Relaxed crystal structures

MnFe14Al (Cmmm), relaxed in r2SCAN:
{"group": "Cmmm", "cell": {"a": 5.786, "b": 8.149, "c": 8.108}, "sites": [["Mn", "2a", 0, 0, 0], ["Fe", "2c", 0.5, 0, 0.5], ["Fe", "2d", 0, 0, 0.5], ["Fe", "4e", 0.25, 0.25, 0], ["Fe", "4f", 0.25, 0.25, 0.5], ["Fe", "8n", 0, 0.25, 0.2468], ["Fe", "8o", 0.249, 0, 0.2581], ["Al", "2b", 0.5, 0, 0]]}

VFe14Al (Cmmm), relaxed in r2SCAN:
{"group": "Cmmm", "cell": {"a": 5.844, "b": 8.076, "c": 8.076}, "sites": [["V", "2a", 0, 0, 0], ["Fe", "2c", 0.5, 0, 0.5], ["Fe", "2d", 0, 0, 0.5], ["Fe", "4e", 0.25, 0.25, 0], ["Fe", "4f", 0.25, 0.25, 0.5], ["Fe", "8n", 0, 0.254, 0.2489], ["Fe", "8o", 0.2456, 0, 0.2543], ["Al", "2b", 0.5, 0, 0]]}

TiFe14Si (Cmmm), relaxed in r2SCAN:
{"group": "Cmmm", "cell": {"a": 5.778, "b": 8.094, "c": 8.099}, "sites": [["Ti", "2a", 0, 0, 0], ["Fe", "2c", 0.5, 0, 0.5], ["Fe", "2d", 0, 0, 0.5], ["Fe", "4e", 0.25, 0.25, 0], ["Fe", "4f", 0.25, 0.25, 0.5], ["Fe", "8n", 0, 0.2524, 0.249], ["Fe", "8o", 0.2512, 0, 0.2549], ["Si", "2b", 0.5, 0, 0]]}
